Relaxed structures from a DFT study of P on S's site in free-standing monolayer 1T-ZrS2

They can include metastable forms and reference structures, such as a clean host or a free molecule. Learned potentials proposed many of the starting structures, and made any amorphous part.

A slab (PS71Zr36, charge +2, net moment 1 μB), relaxed in r2SCAN+rVV10:
108
Lattice="22.0701 0 0 -11.035 19.1132 0 0 0 19" pbc="T T F"
S 1.87 0.982 7.949
S 11.027 16.717 7.925
S 5.565 1.083 8.023
S -0.092 4.306 8.035
S 3.738 4.289 7.974
S 18.188 4.366 8.006
S -3.707 10.619 8.049
S 0.018 10.637 8.043
S 12.867 13.689 8.047
S -5.521 13.762 8.027
S -1.814 13.81 8.03
S -7.34 16.922 7.994
S -3.64 16.991 8.013
S 9.225 1.083 8.083
S 12.903 1.087 8.116
S 7.345 4.251 8.124
S 11.019 4.255 8.144
S 14.661 4.268 8.149
S 5.509 7.418 8.135
S -1.886 7.468 8.054
S 1.864 7.454 8.065
S 16.464 7.47 8.084
S 3.704 10.624 8.1
S 7.351 10.593 8.143
S 11.009 10.572 8.141
S 14.672 10.583 8.087
S 9.18 13.735 8.124
S 1.873 13.819 8.073
S 5.548 13.811 8.114
S 0.038 17.008 8.065
S 3.723 17.016 8.103
S 16.663 1.052 8.209
S 9.172 7.416 8.158
S 12.832 7.423 8.153
S 7.391 17.094 8.192
S 20.511 1.247 8.52
Zr 1.943 3.244 9.208
Zr -10.778 18.687 9.303
Zr -5.465 15.899 9.413
Zr -7.263 19.069 9.383
Zr 14.707 0.015 9.533
Zr 19.969 3.609 9.457
Zr 0.01 6.461 9.452
Zr 18.271 6.554 9.519
Zr -1.834 9.61 9.459
Zr 1.839 9.594 9.503
Zr 16.516 9.606 9.531
Zr 3.681 12.748 9.535
Zr 14.737 12.683 9.511
Zr -3.652 12.754 9.458
Zr 0.017 12.767 9.488
Zr 12.972 15.731 9.461
Zr -1.807 15.925 9.475
Zr 1.861 15.938 9.518
Zr 5.529 15.91 9.528
Zr -3.64 19.091 9.471
Zr 0.01 19.108 9.527
Zr 5.554 3.163 9.552
Zr 9.2 3.182 9.566
Zr 12.844 3.195 9.596
Zr 16.47 3.213 9.598
Zr 3.679 6.411 9.573
Zr 7.34 6.36 9.596
Zr 11.002 6.367 9.607
Zr 14.651 6.387 9.609
Zr 9.176 9.528 9.603
Zr 12.842 9.537 9.598
Zr 5.518 9.56 9.575
Zr 7.354 12.712 9.587
Zr 11.018 12.68 9.577
Zr 9.185 15.85 9.557
Zr 7.326 19.088 9.806
P -0.468 1.819 10.343
S 3.549 2.109 10.811
S 1.784 5.186 10.841
S -0.013 8.522 10.926
S -1.833 11.702 10.918
S -7.298 14.841 10.924
S -3.666 14.871 10.899
S 0.008 14.874 10.937
S -9.098 17.96 10.883
S -5.513 18.026 10.877
S -1.839 18.036 10.936
S 7.323 2.079 10.969
S 11.011 2.098 11.004
S 14.693 2.118 11.022
S 18.385 2.264 11.015
S 5.466 5.268 10.992
S 9.165 5.282 11.032
S 12.849 5.306 11.047
S 16.543 5.371 10.998
S -1.87 5.468 10.981
S 3.634 8.484 10.99
S 7.325 8.478 11.033
S 11.017 8.485 11.047
S 14.716 8.523 11.013
S -3.679 8.571 10.967
S -5.49 11.705 10.956
S 1.83 11.694 10.954
S 5.493 11.674 11.007
S 9.19 11.665 11.033
S 12.898 11.678 10.996
S 11.093 14.836 10.952
S 3.693 14.881 10.971
S 7.36 14.857 11.001
S 9.356 17.983 10.95
S 1.856 18.053 10.97
S 5.507 18.039 11.075

A slab (PS71Zr36, net moment 1 μB), relaxed in r2SCAN+rVV10:
108
Lattice="22.0701 0 0 -11.035 19.1132 0 0 0 19" pbc="T T F"
S 3.719 4.271 8.041
S 1.83 1.057 8.06
S 5.516 1.06 8.055
S 9.198 1.066 8.057
S 12.873 1.067 8.06
S 16.555 1.062 8.067
S 20.24 1.067 8.081
S -0.008 4.242 8.059
S 7.368 4.253 8.063
S 11.036 4.253 8.07
S 14.704 4.253 8.072
S 18.352 4.27 8.058
S -1.845 7.433 8.06
S 1.838 7.434 8.055
S 5.527 7.441 8.064
S 9.2 7.436 8.073
S 12.871 7.435 8.077
S 16.542 7.439 8.072
S -3.686 10.618 8.061
S -0.002 10.619 8.051
S 3.684 10.619 8.057
S 7.361 10.616 8.071
S 11.035 10.615 8.078
S 14.708 10.616 8.075
S -5.522 13.798 8.062
S -1.842 13.802 8.053
S 1.841 13.803 8.053
S 5.521 13.801 8.061
S 9.195 13.793 8.074
S 12.875 13.792 8.074
S 11.035 16.942 8.061
S -7.36 16.986 8.062
S -3.679 16.988 8.052
S 0 16.991 8.052
S 3.68 16.99 8.055
S 7.359 16.992 8.068
Zr 7.361 0 9.491
Zr 11.035 0 9.496
Zr 14.709 0 9.495
Zr 1.865 3.204 9.452
Zr 5.522 3.184 9.497
Zr 9.195 3.187 9.505
Zr 12.869 3.187 9.51
Zr 16.539 3.187 9.512
Zr 20.195 3.21 9.482
Zr -3.685 6.381 9.511
Zr 0.003 6.383 9.505
Zr 3.685 6.378 9.499
Zr 7.36 6.372 9.508
Zr 11.034 6.372 9.517
Zr 14.709 6.374 9.518
Zr -1.842 9.56 9.492
Zr 1.841 9.561 9.489
Zr 5.52 9.558 9.508
Zr 9.196 9.556 9.518
Zr 12.872 9.557 9.52
Zr 16.549 9.559 9.512
Zr -3.679 12.742 9.5
Zr -0.001 12.743 9.491
Zr 3.678 12.742 9.498
Zr 7.357 12.74 9.51
Zr 11.034 12.738 9.518
Zr 14.713 12.739 9.514
Zr -5.517 15.924 9.493
Zr -1.839 15.927 9.49
Zr 1.838 15.927 9.492
Zr 5.516 15.924 9.496
Zr 9.191 15.921 9.516
Zr 12.877 15.918 9.512
Zr -7.348 19.109 9.509
Zr 7.347 19.109 9.524
Zr 11.039 19.076 9.481
P 0.003 2.125 10.92
S 3.687 2.125 10.929
S 7.359 2.118 10.938
S 11.033 2.118 10.944
S 14.705 2.117 10.947
S 18.377 2.125 10.945
S -1.841 5.324 10.941
S 1.842 5.315 10.929
S 5.517 5.309 10.942
S -3.674 8.504 10.947
S 0.001 8.502 10.936
S 3.674 8.499 10.939
S -5.512 11.683 10.949
S -1.836 11.682 10.935
S 1.836 11.68 10.933
S 5.511 11.681 10.946
S -7.346 14.864 10.948
S -3.675 14.868 10.935
S -0.001 14.866 10.931
S 3.674 14.866 10.936
S 7.346 14.862 10.949
S -9.184 18.043 10.943
S -5.511 18.048 10.937
S -1.84 18.049 10.933
S 1.837 18.048 10.935
S 5.508 18.046 10.945
S 9.188 18.039 10.946
S 9.193 5.306 10.952
S 12.871 5.307 10.956
S 16.549 5.312 10.954
S 7.353 8.494 10.952
S 11.033 8.493 10.959
S 14.714 8.496 10.958
S 9.192 11.679 10.957
S 12.876 11.68 10.959
S 11.036 14.861 10.956

A slab (PS71Zr36, net moment 1 μB), relaxed in r2SCAN+rVV10:
108
Lattice="22.0701 0 0 -11.035 19.1132 0 0 0 19" pbc="T T F"
S 1.859 0.942 7.825
S 3.784 4.245 7.882
S -0.208 4.278 7.937
S 11.009 16.838 7.926
S 7.539 4.304 8.008
S 1.81 7.478 7.954
S 5.595 7.453 8.015
S 3.672 10.653 8.02
S 9.185 13.746 8.048
S 20.163 1.123 8.111
S -1.925 7.447 8.126
S 11.065 10.549 8.12
S 7.39 10.604 8.066
S -0.055 10.66 8.086
S 12.89 13.694 8.07
S 1.8 13.847 8.126
S 5.496 13.816 8.078
S -7.361 16.962 8.085
S 7.31 17.006 8.086
S 5.419 1.082 8.2
S 9.186 1.075 8.234
S 16.539 1.103 8.246
S 9.261 7.405 8.156
S -3.721 10.63 8.173
S 14.728 10.573 8.196
S -5.529 13.822 8.18
S -1.884 13.846 8.175
S -3.721 17.026 8.206
S -0.039 17.023 8.197
S 3.639 17.03 8.171
S 12.87 1.084 8.262
S 11.082 4.236 8.255
S 14.757 4.23 8.301
S 18.426 4.218 8.304
S 12.914 7.388 8.25
S 16.557 7.398 8.265
Zr 1.761 3.236 8.986
Zr 10.993 19.008 9.222
Zr 5.75 3.348 9.251
Zr 0.006 6.422 9.446
Zr 3.665 6.4 9.35
Zr 1.828 9.589 9.442
Zr 5.5 9.572 9.45
Zr 12.836 15.856 9.438
Zr 7.337 12.723 9.501
Zr 11.026 12.709 9.519
Zr 3.66 12.757 9.516
Zr 5.497 15.919 9.541
Zr 9.161 15.872 9.467
Zr -7.502 19.027 9.503
Zr 7.301 0.027 9.638
Zr 7.395 6.467 9.57
Zr 12.885 9.539 9.646
Zr -1.851 9.569 9.567
Zr 9.214 9.572 9.562
Zr -3.693 12.742 9.624
Zr 14.704 12.716 9.601
Zr -0.023 12.764 9.565
Zr -5.546 15.912 9.644
Zr 1.82 15.935 9.617
Zr -1.873 15.951 9.642
Zr 7.357 19.081 9.6
Zr -1.75 3.172 9.69
Zr 9.286 3.181 9.695
Zr 12.921 3.185 9.729
Zr -3.652 6.36 9.698
Zr 11.06 6.374 9.692
Zr 14.738 6.366 9.738
Zr 16.557 9.545 9.67
Zr -0.014 19.106 9.667
Zr 3.68 19.109 9.669
Zr 16.595 3.173 9.766
S 1.865 5.25 10.686
S 5.465 5.263 10.834
S -9.341 17.954 10.848
P 0.39 1.985 10.907
S 0.045 8.484 10.931
S 3.665 8.456 10.854
S 1.84 11.655 10.947
S 5.501 11.66 10.932
S 7.361 14.844 10.947
S 11.003 14.842 10.924
S 9.279 18.011 10.872
S 7.233 2.232 10.973
S -1.71 5.329 11.036
S 7.309 8.518 10.99
S -1.832 11.684 11.027
S 9.169 11.685 10.974
S 12.84 11.695 11.03
S 3.681 14.842 11.007
S -7.435 14.868 11
S -0.021 14.861 11.047
S 5.548 18.007 11.046
S -5.662 18.122 11.019
S 2.523 1.99 11.079
S 18.505 2.067 11.111
S 9.155 5.342 11.067
S -3.631 8.518 11.087
S 11.007 8.522 11.076
S 14.715 8.516 11.136
S -5.53 11.697 11.072
S -3.721 14.884 11.083
S 1.827 18.035 11.093
S -1.906 18.081 11.088
S 11.018 2.118 11.158
S 14.731 2.09 11.168
S 12.873 5.313 11.161
S 16.601 5.313 11.175

A slab (PS71Zr36, charge +1), relaxed in r2SCAN+rVV10:
108
Lattice="22.0701 0 0 -11.035 19.1132 0 0 0 19" pbc="T T F"
S 1.867 0.937 7.812
S 3.786 4.244 7.869
S -0.214 4.277 7.94
S 1.806 7.476 7.944
S 11.014 16.836 7.915
S 7.548 4.305 8.023
S 5.604 7.447 8.01
S 3.671 10.653 8.013
S 9.189 13.745 8.037
S 20.162 1.131 8.109
S -1.931 7.447 8.132
S 11.069 10.545 8.134
S 7.397 10.6 8.059
S -0.062 10.659 8.082
S 12.894 13.691 8.071
S 5.496 13.817 8.065
S 1.797 13.851 8.118
S -7.355 16.961 8.094
S 7.31 17.009 8.079
S 5.42 1.078 8.198
S 9.185 1.083 8.246
S 16.536 1.11 8.248
S 9.262 7.402 8.168
S -3.725 10.629 8.187
S 14.728 10.571 8.209
S -5.53 13.825 8.189
S -1.89 13.848 8.176
S -3.724 17.027 8.215
S -0.042 17.025 8.206
S 3.637 17.034 8.167
S 12.867 1.091 8.269
S 11.078 4.237 8.275
S 14.757 4.234 8.323
S 18.425 4.221 8.316
S 12.913 7.386 8.268
S 16.554 7.397 8.282
Zr 1.762 3.231 8.964
Zr 5.745 3.345 9.239
Zr 10.993 19.01 9.204
Zr 3.662 6.398 9.337
Zr 0.006 6.418 9.441
Zr 1.827 9.588 9.427
Zr 5.497 9.572 9.431
Zr 12.837 15.862 9.429
Zr 7.337 12.725 9.485
Zr 11.027 12.717 9.514
Zr 3.659 12.758 9.502
Zr 5.501 15.921 9.525
Zr 9.163 15.874 9.453
Zr -7.504 19.035 9.501
Zr 7.3 0.024 9.644
Zr 7.392 6.467 9.579
Zr -1.85 9.566 9.57
Zr 9.215 9.575 9.563
Zr -3.694 12.742 9.628
Zr 14.703 12.718 9.61
Zr -0.023 12.762 9.559
Zr -1.873 15.949 9.645
Zr 1.821 15.934 9.612
Zr 7.359 19.08 9.593
Zr -1.747 3.171 9.697
Zr 9.282 3.18 9.717
Zr 12.924 3.186 9.741
Zr -3.65 6.359 9.712
Zr 11.061 6.375 9.709
Zr -5.511 9.545 9.683
Zr 12.887 9.541 9.657
Zr -5.55 15.913 9.656
Zr -0.013 19.104 9.672
Zr 3.682 19.109 9.668
Zr 16.6 3.171 9.779
Zr 14.74 6.367 9.756
S 1.869 5.245 10.672
S 5.457 5.256 10.826
S 3.665 8.457 10.835
S -9.346 17.956 10.84
P 0.397 1.982 10.891
S 0.051 8.483 10.917
S 1.843 11.652 10.933
S 5.5 11.659 10.914
S 7.361 14.843 10.93
S 11 14.845 10.91
S 9.281 18.01 10.858
S 7.223 2.235 10.973
S -1.701 5.329 11.04
S 7.303 8.525 10.975
S -1.828 11.684 11.025
S 9.166 11.688 10.967
S 12.835 11.699 11.034
S 3.684 14.84 10.986
S -7.441 14.873 11.001
S -0.018 14.859 11.041
S 5.55 18.001 11.037
S -5.665 18.125 11.021
S 2.525 1.993 11.067
S 18.507 2.061 11.106
S 9.147 5.342 11.08
S -3.627 8.521 11.094
S 11.004 8.526 11.083
S 14.715 8.518 11.141
S -5.529 11.698 11.079
S -3.718 14.882 11.08
S 1.828 18.03 11.091
S -1.906 18.078 11.091
S 11.021 2.112 11.157
S 14.732 2.086 11.172
S 12.872 5.31 11.175
S 16.602 5.31 11.188

A slab (PS71Zr36, charge +1), relaxed in r2SCAN+rVV10:
108
Lattice="22.0701 0 0 -11.035 19.1132 0 0 0 19" pbc="T T F"
S 3.665 4.237 7.911
S 1.852 0.885 7.993
S 5.538 1.04 7.981
S 9.221 1.06 8.012
S 7.335 4.23 8
S 11.026 4.242 8.037
S -0.15 4.339 7.995
S 5.491 7.422 7.998
S 9.178 7.423 8.019
S 12.85 7.429 8.05
S -1.896 7.473 8.01
S 1.831 7.46 7.974
S 16.489 7.463 8.025
S -3.701 10.632 7.991
S 0.011 10.647 7.979
S 3.691 10.642 8.007
S 7.348 10.615 8.037
S 14.684 10.605 8.018
S 12.869 13.736 8.033
S -5.52 13.78 7.997
S -1.816 13.819 7.982
S 1.875 13.834 8.015
S -7.35 16.92 8.02
S -3.649 16.986 7.987
S 0.043 17.005 8.018
S 12.926 1.069 8.062
S 14.697 4.256 8.092
S 18.269 4.322 8.062
S 11.019 10.603 8.052
S 5.551 13.847 8.063
S 9.196 13.785 8.097
S 11.04 16.843 8.066
S 3.743 17.026 8.084
S 16.704 1.045 8.227
S 7.418 17.128 8.228
S 20.569 1.26 8.698
Zr 1.778 3.151 9.199
Zr 5.483 3.169 9.424
Zr 3.649 6.35 9.421
Zr 7.324 6.352 9.431
Zr 0.016 6.451 9.407
Zr -1.829 9.609 9.405
Zr 1.847 9.587 9.43
Zr -3.651 12.758 9.415
Zr 0.021 12.769 9.429
Zr -5.467 15.91 9.414
Zr -1.806 15.932 9.433
Zr -7.277 19.087 9.415
Zr -3.647 19.105 9.44
Zr 11.049 0.005 9.468
Zr 14.726 0.024 9.526
Zr 9.177 3.182 9.458
Zr 12.85 3.197 9.503
Zr 10.998 6.363 9.474
Zr 14.658 6.383 9.525
Zr 18.289 6.539 9.48
Zr 5.506 9.543 9.455
Zr 9.17 9.53 9.475
Zr 12.842 9.54 9.498
Zr 16.522 9.604 9.46
Zr 7.356 12.719 9.505
Zr 11.017 12.691 9.529
Zr 14.738 12.694 9.467
Zr 3.69 12.751 9.466
Zr 12.965 15.757 9.49
Zr 1.869 15.945 9.475
Zr 5.545 15.925 9.529
Zr 16.499 3.214 9.595
Zr -2.043 3.583 9.61
Zr 9.197 15.875 9.598
Zr -10.787 18.748 9.603
Zr 18.393 -0.001 9.878
P -0.342 1.926 10.547
S 3.565 2.133 10.791
S 1.789 5.207 10.786
S 7.314 2.116 10.872
S 11.001 2.12 10.915
S 5.466 5.281 10.86
S 9.151 5.299 10.896
S 12.831 5.318 10.944
S -0.001 8.546 10.864
S 3.647 8.461 10.866
S 7.324 8.462 10.896
S 11.005 8.478 10.925
S 14.707 8.526 10.927
S -3.682 8.586 10.912
S 9.181 11.638 10.947
S -5.487 11.696 10.902
S -1.824 11.708 10.865
S 1.841 11.692 10.883
S 5.496 11.652 10.913
S 12.897 11.657 10.931
S -7.281 14.818 10.921
S -3.646 14.862 10.87
S 0.015 14.872 10.887
S 3.686 14.867 10.93
S -5.473 18.025 10.874
S -1.826 18.046 10.889
S 1.846 18.057 10.93
S 14.661 2.135 10.983
S 16.526 5.4 10.962
S -1.851 5.544 11.01
S 7.341 14.815 10.985
S 11.098 14.798 10.968
S -9.002 17.93 11.016
S 18.318 2.269 11.088
S 9.285 17.916 11.089
S 5.485 18.033 11.087

A slab (PS71Zr36, charge +2, net moment 1 μB), relaxed in HSE06:
108
Lattice="22.0655 0 0 -11.0328 19.1093 0 0 0 19" pbc="T T F"
S 18.153 4.379 7.941
S 1.845 0.965 8.017
S -0.057 4.303 7.97
S 3.757 4.288 7.967
S -1.887 7.478 8.006
S 1.884 7.463 8.031
S -3.713 10.63 8.035
S 0.023 10.646 8.02
S -5.526 13.771 8.045
S -1.816 13.817 8.03
S 11.035 16.736 7.987
S -7.344 16.925 8.036
S -3.646 16.992 8.034
S 5.558 1.078 8.051
S 9.219 1.085 8.097
S 12.896 1.087 8.116
S 7.348 4.252 8.135
S 11.014 4.259 8.15
S 14.647 4.271 8.134
S 5.521 7.423 8.13
S 16.449 7.482 8.062
S 3.714 10.629 8.09
S 14.663 10.593 8.096
S 12.863 13.698 8.081
S 1.877 13.823 8.068
S 5.555 13.811 8.119
S 0.035 17.008 8.071
S 3.725 17.011 8.103
S 16.656 1.041 8.194
S 9.175 7.422 8.168
S 12.824 7.432 8.156
S 7.359 10.596 8.152
S 11.009 10.581 8.163
S 9.188 13.74 8.15
S 7.399 17.085 8.205
S 20.525 1.219 8.511
Zr 1.965 3.257 9.192
Zr -2.086 3.618 9.321
Zr 0.014 6.469 9.383
Zr -1.833 9.613 9.416
Zr -5.464 15.901 9.437
Zr 11.276 18.67 9.408
Zr -7.266 19.074 9.42
Zr 14.701 0.018 9.521
Zr 3.685 6.419 9.549
Zr 18.268 6.555 9.469
Zr 1.841 9.598 9.472
Zr 16.514 9.606 9.516
Zr 3.681 12.749 9.524
Zr 14.739 12.682 9.525
Zr -3.65 12.755 9.451
Zr 0.017 12.768 9.471
Zr 12.974 15.726 9.499
Zr -1.806 15.925 9.477
Zr 1.861 15.937 9.51
Zr 5.527 15.908 9.526
Zr -3.64 19.089 9.486
Zr 0.01 19.107 9.527
Zr 5.563 3.167 9.559
Zr 9.203 3.184 9.569
Zr 12.846 3.198 9.585
Zr 16.474 3.213 9.559
Zr 7.344 6.363 9.597
Zr 11.003 6.369 9.608
Zr 14.651 6.387 9.588
Zr 9.178 9.529 9.611
Zr 12.843 9.537 9.605
Zr 5.52 9.562 9.566
Zr 7.353 12.709 9.592
Zr 11.018 12.678 9.606
Zr 9.179 15.84 9.585
Zr 7.317 19.09 9.793
P -0.507 1.849 10.332
S 3.553 2.135 10.813
S 1.775 5.201 10.797
S 18.408 2.289 10.941
S -1.865 5.441 10.884
S -0.015 8.508 10.87
S -3.667 8.559 10.922
S -5.478 11.695 10.946
S -1.826 11.689 10.889
S 1.829 11.687 10.927
S -7.287 14.83 10.944
S -3.656 14.862 10.898
S 0.013 14.868 10.922
S -9.075 17.947 10.938
S -5.502 18.026 10.895
S -1.832 18.034 10.935
S 7.328 2.087 10.971
S 11.017 2.102 10.995
S 14.704 2.126 10.993
S 5.461 5.281 10.979
S 9.167 5.286 11.026
S 12.857 5.308 11.031
S 16.555 5.37 10.952
S 3.628 8.487 10.962
S 7.32 8.48 11.026
S 11.018 8.483 11.046
S 14.724 8.516 10.996
S 5.487 11.672 10.995
S 9.183 11.662 11.039
S 12.901 11.672 11.005
S 11.087 14.83 10.977
S 3.69 14.879 10.957
S 7.345 14.851 11.006
S 9.325 17.976 10.979
S 1.861 18.052 10.957
S 5.504 18.044 11.059

A slab (PS71Zr36, net moment 1 μB), relaxed in HSE06:
108
Lattice="22.0655 0 0 -11.0328 19.1093 0 0 0 19" pbc="T T F"
S 3.726 4.273 8.049
S 1.83 1.062 8.059
S 5.519 1.063 8.06
S 9.199 1.066 8.064
S 12.87 1.066 8.067
S 16.549 1.064 8.069
S 20.237 1.066 8.071
S -0.003 4.24 8.058
S 7.368 4.251 8.072
S 11.034 4.252 8.077
S 14.7 4.251 8.078
S 18.34 4.274 8.057
S -1.844 7.432 8.064
S 1.842 7.433 8.06
S 5.528 7.44 8.071
S 9.199 7.434 8.08
S 12.869 7.434 8.083
S 16.539 7.439 8.077
S -3.684 10.617 8.067
S 0 10.617 8.058
S 3.684 10.617 8.065
S 7.361 10.615 8.078
S 11.034 10.613 8.083
S 14.706 10.613 8.079
S -5.519 13.795 8.067
S -1.841 13.8 8.06
S 1.841 13.8 8.061
S 5.52 13.797 8.068
S 9.193 13.789 8.079
S 12.873 13.789 8.079
S 11.034 16.931 8.061
S -7.358 16.98 8.065
S -3.677 16.984 8.058
S 0.001 16.988 8.061
S 3.679 16.986 8.061
S 7.358 16.984 8.069
Zr 1.873 3.207 9.45
Zr 7.36 0 9.488
Zr 11.033 0 9.499
Zr 14.707 0 9.493
Zr 5.524 3.185 9.503
Zr 9.195 3.186 9.506
Zr 12.868 3.186 9.509
Zr 16.537 3.187 9.512
Zr 20.187 3.21 9.46
Zr -3.684 6.38 9.509
Zr 0.003 6.38 9.498
Zr 3.686 6.378 9.501
Zr 7.36 6.371 9.508
Zr 11.033 6.37 9.517
Zr 14.707 6.373 9.514
Zr -5.519 9.557 9.51
Zr -1.84 9.558 9.49
Zr 1.841 9.558 9.489
Zr 5.52 9.556 9.507
Zr 9.195 9.554 9.517
Zr 12.871 9.555 9.519
Zr -7.355 12.737 9.51
Zr -3.677 12.74 9.5
Zr 0 12.74 9.491
Zr 3.678 12.74 9.499
Zr 7.357 12.737 9.511
Zr 11.033 12.735 9.515
Zr -9.19 15.914 9.513
Zr -5.515 15.921 9.491
Zr -1.838 15.924 9.491
Zr 1.838 15.924 9.492
Zr 5.516 15.921 9.494
Zr 9.19 15.916 9.513
Zr -7.346 19.105 9.498
Zr 7.348 19.105 9.509
Zr 11.036 19.066 9.464
P 0 2.125 10.9
S 3.684 2.123 10.919
S 7.36 2.116 10.933
S 11.032 2.118 10.938
S 14.704 2.116 10.939
S 18.38 2.124 10.927
S -1.839 5.318 10.923
S 1.843 5.315 10.918
S 5.518 5.309 10.937
S 9.193 5.306 10.945
S 12.87 5.306 10.948
S 16.547 5.311 10.945
S -3.673 8.502 10.937
S 0.001 8.497 10.925
S 3.675 8.499 10.933
S 7.353 8.493 10.945
S 14.712 8.494 10.949
S -5.51 11.681 10.94
S -1.835 11.678 10.927
S 1.836 11.678 10.926
S 5.511 11.679 10.939
S 9.192 11.677 10.949
S 12.874 11.678 10.949
S -7.344 14.861 10.939
S -3.675 14.865 10.928
S 0 14.862 10.925
S 3.675 14.864 10.929
S 7.346 14.86 10.94
S 11.033 14.858 10.947
S -9.184 18.043 10.926
S -5.512 18.047 10.925
S -1.84 18.045 10.926
S 1.839 18.045 10.928
S 5.512 18.045 10.931
S 9.189 18.04 10.928
S 11.032 8.492 10.951

A slab (PS71Zr36, charge -1), relaxed in r2SCAN+rVV10:
108
Lattice="22.0701 0 0 -11.035 19.1132 0 0 0 19" pbc="T T F"
S 5.507 1.049 8.013
S 16.562 1.049 8.013
S 9.192 1.051 7.989
S 12.877 1.051 7.989
S 3.655 4.233 8.023
S 7.352 4.239 7.976
S 11.035 4.237 7.966
S 14.718 4.239 7.976
S 18.416 4.233 8.023
S -1.824 7.431 8.01
S 1.823 7.431 8.01
S 5.508 7.433 7.975
S 9.192 7.431 7.953
S 12.878 7.431 7.953
S 16.561 7.433 7.975
S -3.668 10.622 7.987
S 0 10.619 8.001
S 3.668 10.622 7.986
S 7.348 10.623 7.966
S 11.035 10.623 7.953
S 14.722 10.624 7.967
S -5.51 13.812 7.989
S -1.837 13.806 7.995
S 1.836 13.806 7.995
S 5.51 13.813 7.988
S 9.191 13.811 7.976
S 12.879 13.812 7.977
S -7.35 17.004 8.014
S -3.679 16.99 8.004
S 0 16.986 7.996
S 3.678 16.99 8.004
S 7.351 17.005 8.013
S 11.035 17.015 8.024
S 1.837 1.062 8.079
S 20.232 1.063 8.08
S 0 4.244 8.078
Zr 7.35 0.005 9.449
Zr 11.035 0.002 9.433
Zr 14.721 0.005 9.449
Zr 5.487 3.187 9.424
Zr 9.187 3.184 9.414
Zr 12.881 3.184 9.415
Zr 16.578 3.189 9.424
Zr 3.668 6.346 9.423
Zr 18.404 6.345 9.423
Zr 7.35 6.367 9.4
Zr 11.035 6.369 9.388
Zr 14.719 6.368 9.4
Zr -1.841 9.548 9.445
Zr 1.841 9.548 9.444
Zr -5.512 9.551 9.414
Zr 5.513 9.552 9.414
Zr 9.193 9.559 9.389
Zr 12.876 9.559 9.389
Zr -3.681 12.741 9.433
Zr 0 12.739 9.438
Zr 3.68 12.741 9.432
Zr -7.36 12.751 9.417
Zr 7.36 12.751 9.414
Zr 11.034 12.751 9.401
Zr -5.527 15.931 9.449
Zr -1.843 15.929 9.44
Zr 1.842 15.929 9.44
Zr 5.526 15.931 9.448
Zr 9.212 15.954 9.425
Zr 12.855 15.953 9.425
Zr 3.664 0.008 9.49
Zr 18.406 0.009 9.491
Zr 0.001 6.356 9.487
Zr 0.001 0.068 9.583
Zr -1.786 3.155 9.582
Zr 1.782 3.155 9.581
S 9.2 5.318 10.842
S 12.869 5.318 10.842
S 7.366 8.495 10.841
S 11.035 8.495 10.829
S 14.704 8.495 10.842
S 9.2 11.672 10.842
S 12.869 11.671 10.843
S 3.735 2.116 10.933
S 7.37 2.132 10.868
S 11.035 2.131 10.859
S 14.7 2.133 10.869
S 18.336 2.116 10.934
S 5.532 5.319 10.863
S 16.538 5.318 10.863
S -1.86 5.363 10.932
S 1.859 5.363 10.932
S -3.692 8.503 10.867
S 0 8.521 10.897
S 3.692 8.503 10.866
S -5.523 11.676 10.86
S -1.842 11.686 10.878
S 1.842 11.686 10.877
S 5.523 11.677 10.858
S -7.357 14.85 10.87
S 7.357 14.849 10.869
S 11.035 14.849 10.865
S -3.674 14.86 10.88
S 0 14.865 10.878
S 3.674 14.859 10.879
S -9.161 18.008 10.934
S -5.495 18.039 10.901
S 5.494 18.038 10.901
S 9.16 18.006 10.934
S -1.832 18.051 10.88
S 1.832 18.051 10.88
P 0 2.123 11.047
